Relaxed surfaces of La6Si2O3N6 (P-1)

Miller indices refer to the conventional cell with roughly a = 6.8 Å, b = 6.8 Å, c = 7.4 Å, alpha = 62.4°, beta = 62.4°, gamma = 90.0°. A slab's termination, or an adsorbate's site, needn't be the most stable one. Unless it was free, the lattice is the bulk crystal's, which may come from another functional.

A (120) slab (30 La, 30 N, 15 O and 10 Si atoms), relaxed in r2SCAN+rVV10:
85
Lattice="7.3359 0 0 3.1207 15.018 0 0 0 29.2138" pbc="T T F"
La 3.259 11.515 8.036
O 8.898 13.099 8.201
N 4.105 13.391 9.325
Si 9.723 13.755 9.52
La 6.615 13.322 9.581
La 1.836 6.141 9.746
N 3.441 10.091 9.719
N 6.116 0.325 9.892
La 5.627 8.735 9.893
O 6.151 11.147 10.038
La 4.554 2.109 10.339
O 2.187 3.441 10.304
N 8.261 8.391 10.302
N 3.606 7.468 10.493
Si 2.582 8.872 10.565
La 0.913 1.195 10.736
N 9.117 12.69 10.775
N 3.244 0.505 11.444
La 4.065 11.818 11.613
La 7.803 10.962 11.739
Si 2.534 3.993 11.856
N 4.255 4.009 12.019
N 1.803 5.574 12.062
O 6.239 1.886 12.236
O 2.518 9.42 12.183
La 6.631 4.247 12.267
La 8.7 14.421 12.346
O 5.56 9.103 12.432
N 6.479 12.978 12.405
N 3.901 14.424 12.531
La 7.747 7.663 12.744
Si 5.634 14.462 12.659
La 4.077 6.727 12.782
N 1.74 2.966 12.988
N 6.347 6.096 13.99
Si 5.672 9.739 14.032
La 4.07 2.42 14.148
N 7.4 9.932 14.159
O 2.682 0.007 14.266
La 0.374 1.524 14.272
N 4.778 11.205 14.298
La 2.523 9.861 14.536
O 1.987 7.385 14.607
La 1.451 4.908 14.678
N 6.533 3.565 14.916
La 3.6 13.246 14.942
O 8.628 14.763 14.948
N 3.911 4.837 15.055
La 7.241 12.35 15.066
Si 5.638 5.03 15.182
N 4.964 8.674 15.224
N 9.57 11.803 16.226
La 7.233 8.043 16.431
La 3.563 7.106 16.469
Si 5.677 0.308 16.555
N 0.074 0.345 16.683
N 4.832 1.792 16.809
O 5.75 5.667 16.781
La 2.61 0.349 16.868
La 4.68 10.522 16.947
O 1.457 5.35 17.031
O 5.071 12.884 16.978
N 2.172 9.196 17.152
N 7.055 10.76 17.195
Si 8.777 10.777 17.358
La 3.507 3.807 17.475
La 7.245 2.952 17.601
N 8.066 14.264 17.77
N 2.194 2.08 18.438
La 3.062 13.574 18.478
Si 1.393 5.897 18.649
N 7.704 7.301 18.72
N 3.049 6.378 18.912
O 9.124 11.329 18.91
La 6.756 12.661 18.874
O 5.16 3.623 19.176
La 5.684 6.035 19.321
N 5.194 14.444 19.322
N 7.869 4.679 19.494
La 2.139 8.629 19.468
La 4.695 1.447 19.633
Si 1.588 1.014 19.694
N 7.206 1.378 19.889
O 2.413 1.671 21.012
La 0.715 3.254 21.178

A (112) slab (36 La, 36 N, 18 O and 12 Si atoms), relaxed in r2SCAN+rVV10 with the first 46 atoms held:
102
Lattice="9.7005 0 0 0.1134 14.5826 0 0 0 26.5294" pbc="T T F"
N 7.437 2.493 11.399
La 5.075 4.12 11.444
N 7.493 9.784 11.399
La 5.131 11.411 11.444
La 5.576 0.44 11.451
La 9.022 0.38 11.455
La 9.579 3.991 11.461
N 7.218 5.618 11.506
La 5.632 7.731 11.451
La 9.079 7.671 11.455
La 9.636 11.283 11.461
N 7.274 12.909 11.506
N 3.847 6.357 12.461
N 3.904 13.649 12.461
La 2.491 1.51 12.669
N 1.142 6.576 12.693
La 2.548 8.801 12.669
N 1.199 13.867 12.693
O 2.309 3.984 12.928
O 2.366 11.276 12.928
Si 7.348 5.543 13.249
Si 7.405 12.834 13.249
O 4.89 1.95 13.265
Si 2.488 5.648 13.28
O 4.946 9.241 13.265
Si 2.544 12.939 13.28
O 7.527 7.207 13.602
O 7.583 14.498 13.602
N 8.694 4.615 13.837
N 8.75 11.906 13.837
La 7.288 2.39 13.86
La 7.344 9.681 13.86
N 5.989 4.834 14.068
N 6.045 12.125 14.068
N 2.618 5.573 15.023
N 2.675 12.865 15.023
N 2.343 1.407 15.13
La 0.757 3.52 15.075
La 4.204 3.46 15.079
La 4.761 7.072 15.085
La 0.256 7.2 15.068
N 2.399 8.698 15.13
La 0.814 10.811 15.075
La 4.26 10.751 15.079
La 4.818 14.363 15.085
La 0.313 14.491 15.068
La 4.75 1.933 8.147
N 2.404 2.141 8.141
La 4.807 9.225 8.147
N 2.461 9.433 8.141
La 0.143 1.681 8.223
La 0.2 8.973 8.223
La 7.453 5.607 8.974
La 7.51 12.898 8.974
O 7.189 1.11 9.111
N 8.697 3.544 9.091
O 7.246 8.401 9.111
N 8.754 10.835 9.091
N 5.97 3.654 9.208
N 6.026 10.945 9.208
O 0.106 6.716 9.315
O 0.163 14.007 9.315
Si 7.319 2.699 9.694
Si 7.376 9.99 9.694
Si 2.449 2.615 9.795
Si 2.505 9.906 9.795
La 2.375 6.539 10.021
La 2.432 13.831 10.021
O 2.481 4.261 10.075
O 2.537 11.553 10.075
N 3.882 1.871 10.45
N 3.938 9.163 10.45
N 1.07 1.896 10.578
N 1.127 9.188 10.578
N 8.709 2.004 15.951
N 8.766 9.295 15.951
N 5.898 2.029 16.079
N 5.954 9.32 16.079
La 7.461 4.652 16.508
O 7.355 6.93 16.455
La 7.518 11.943 16.508
O 7.412 14.221 16.455
Si 7.331 1.285 16.734
Si 7.387 8.576 16.734
Si 2.46 1.201 16.835
Si 2.517 8.492 16.835
O 9.729 4.475 17.214
O 9.786 11.766 17.214
N 3.81 0.246 17.321
N 3.866 7.537 17.321
N 1.082 0.356 17.439
O 2.59 2.79 17.418
N 1.139 7.647 17.439
O 2.647 10.081 17.418
La 2.383 5.584 17.556
La 2.44 12.875 17.556
La 9.636 2.218 18.306
La 9.693 9.51 18.306
N 7.375 1.758 18.389
La 5.029 1.966 18.382
N 7.431 9.05 18.389
La 5.085 9.258 18.382

A (010) slab (18 La, 18 N, 9 O and 6 Si atoms), relaxed in r2SCAN+rVV10 with the first 19 atoms held:
51
Lattice="6.8161 0 0 -3.3482 6.5272 0 0 0 32.4707" pbc="T T F"
O 0.963 5.787 13.128
O 2.228 3.135 13.582
La 2.048 0.58 14.402
N 4.154 5.05 14.496
La -0.29 3.476 14.848
Si 3.295 3.579 14.842
N 4.281 2.136 14.922
La 2.089 6.506 15.235
N 0.621 1.414 16.166
O -0.145 5.948 16.235
N 2.438 3.954 16.305
La -2.378 5.39 17.236
N -1.222 3.232 17.549
Si -0.236 1.79 17.629
La 3.349 1.892 17.623
N 5.721 0.318 17.975
La 1.011 4.789 18.069
O 0.831 2.233 18.889
O -1.253 6.109 19.343
O 5.278 0.393 8.223
La 2.072 4.328 8.534
N 0.89 1.986 8.82
Si -0.159 0.63 9.143
La 2.982 0.506 9.21
N -2.666 5.604 9.239
La -1.322 3.529 9.428
O 3.361 2.827 10.195
N 0.799 4.929 10.401
N 6.014 1.051 10.731
La 1.109 2.46 11.443
N 2.303 0.264 11.726
Si -0.088 5.343 11.852
La 3.456 5.512 11.852
N -1.001 3.897 12.139
La 4.487 1.855 12.313
La -1.428 3.514 20.158
N 4.06 1.472 20.332
Si 3.147 0.026 20.618
La 3.071 6.384 20.618
N 0.756 5.105 20.745
La 1.95 2.909 21.028
N 3.861 4.318 21.74
N 2.26 0.439 22.07
O -0.302 2.541 22.275
La 4.381 1.839 23.043
N 2.377 6.292 23.232
Si 3.218 4.738 23.328
La 0.077 4.862 23.261
N 2.169 3.382 23.651
La 0.987 1.04 23.937
O -2.219 4.976 24.247

A (112) slab (60 La, 60 N, 30 O and 20 Si atoms), relaxed in r2SCAN+rVV10 with the first 62 atoms held:
170
Lattice="9.7005 0 0 0.1134 14.5826 0 0 0 33.7776" pbc="T T F"
O 7.527 7.207 13.602
O 7.583 14.498 13.602
N 8.694 4.615 13.837
N 8.75 11.906 13.837
La 7.288 2.39 13.86
La 7.344 9.681 13.86
N 5.989 4.834 14.068
N 6.045 12.125 14.068
N 2.618 5.573 15.023
N 2.675 12.865 15.023
N 2.343 1.407 15.13
La 0.757 3.52 15.075
La 4.204 3.46 15.079
La 4.761 7.072 15.085
La 0.256 7.2 15.068
N 2.399 8.698 15.13
La 0.814 10.811 15.075
La 4.26 10.751 15.079
La 4.818 14.363 15.085
La 0.313 14.491 15.068
N 8.673 2.146 16.085
N 8.73 9.438 16.085
N 5.968 2.365 16.317
La 7.374 4.59 16.293
N 6.024 9.656 16.317
La 7.43 11.881 16.293
O 7.191 7.065 16.552
O 7.248 14.356 16.552
Si 2.473 1.332 16.873
Si 7.313 1.437 16.904
O 0.071 5.03 16.889
Si 2.53 8.624 16.873
Si 7.37 8.728 16.904
O 0.128 12.322 16.889
O 2.652 2.996 17.226
O 2.708 10.287 17.226
N 3.819 0.404 17.461
La 2.47 5.47 17.484
N 3.875 7.695 17.461
La 2.526 12.762 17.484
N 1.114 0.623 17.692
N 1.17 7.914 17.692
N 7.444 1.362 18.647
N 7.501 8.654 18.647
La 9.587 2.861 18.709
La 5.082 2.989 18.692
La 9.086 6.54 18.703
La 5.64 6.601 18.699
La 9.643 10.152 18.709
La 5.139 10.28 18.692
La 9.143 13.832 18.703
La 5.696 13.892 18.699
N 7.225 4.487 18.755
N 7.282 11.779 18.755
N 3.855 5.227 19.709
N 3.911 12.518 19.709
La 2.499 0.379 19.917
N 1.15 5.446 19.941
La 2.555 7.671 19.917
N 1.206 12.737 19.941
O 2.316 2.854 20.176
O 2.373 10.145 20.176
La 4.77 1.929 8.173
N 2.415 2.102 8.18
La 4.827 9.22 8.173
N 2.472 9.393 8.18
La 0.122 1.689 8.261
La 0.179 8.981 8.261
La 7.463 5.592 9.017
La 7.519 12.883 9.017
O 7.193 1.112 9.16
N 8.703 3.523 9.21
O 7.25 8.403 9.16
N 8.76 10.815 9.21
N 5.966 3.636 9.264
O 0.106 6.74 9.286
N 6.023 10.927 9.264
O 0.163 14.031 9.286
Si 2.45 2.592 9.825
Si 7.308 2.687 9.785
Si 2.507 9.883 9.825
Si 7.365 9.979 9.785
La 2.357 6.543 9.99
La 2.414 13.835 9.99
O 2.466 4.242 10.104
O 2.523 11.533 10.104
N 3.89 1.887 10.501
N 3.946 9.178 10.501
N 1.086 1.872 10.618
N 1.143 9.163 10.618
La 4.972 4.087 11.445
N 7.282 5.655 11.449
La 5.029 11.378 11.445
N 7.339 12.946 11.449
La 5.569 0.434 11.475
La 9.005 0.372 11.473
N 7.356 2.415 11.493
La 9.685 3.99 11.519
La 5.626 7.725 11.475
La 9.062 7.663 11.473
N 7.412 9.707 11.493
La 9.741 11.281 11.519
N 3.824 6.334 12.366
N 3.881 13.625 12.366
N 1.145 6.473 12.565
N 1.202 13.764 12.565
La 2.504 1.424 12.692
La 2.561 8.716 12.692
O 2.39 3.929 12.978
O 2.447 11.22 12.978
Si 7.356 5.539 13.227
Si 2.503 5.608 13.243
Si 7.413 12.83 13.227
Si 2.56 12.9 13.243
O 4.914 1.808 13.381
O 4.97 9.1 13.381
O 4.873 0.961 20.397
O 4.93 8.252 20.397
Si 7.34 4.452 20.535
Si 7.397 11.744 20.535
Si 2.487 4.522 20.551
Si 2.544 11.813 20.551
O 7.453 6.131 20.799
O 7.51 13.423 20.799
La 7.282 1.345 21.086
La 7.339 8.636 21.086
N 8.698 3.588 21.212
N 8.755 10.879 21.212
N 6.019 3.727 21.412
N 6.076 11.018 21.412
N 2.431 0.354 22.285
La 4.217 2.336 22.303
La 0.781 2.397 22.305
N 2.561 4.406 22.328
La 4.871 5.974 22.333
La 0.159 6.07 22.259
N 2.488 7.645 22.285
La 4.274 9.627 22.303
La 0.838 9.689 22.305
N 2.618 11.697 22.328
La 4.928 13.265 22.333
La 0.215 13.362 22.259
N 8.7 0.898 23.159
N 8.757 8.189 23.159
N 5.897 0.882 23.276
N 5.954 8.173 23.276
O 7.377 5.819 23.673
O 7.433 13.11 23.673
La 7.486 3.517 23.788
La 7.543 10.809 23.788
Si 2.478 0.082 23.992
Si 7.336 0.178 23.952
Si 2.535 7.373 23.992
Si 7.393 7.469 23.952
O 0.037 3.321 24.491
N 3.877 6.425 24.513
O 0.094 10.612 24.491
N 3.934 13.716 24.513
O 2.593 1.658 24.617
N 1.14 6.537 24.568
O 2.65 8.949 24.617
N 1.197 13.829 24.568
La 2.381 4.469 24.761
La 2.437 11.76 24.761
La 9.665 1.08 25.517
La 9.721 8.371 25.517
N 7.372 0.668 25.597
La 5.016 0.84 25.605
N 7.428 7.959 25.597
La 5.073 8.132 25.605
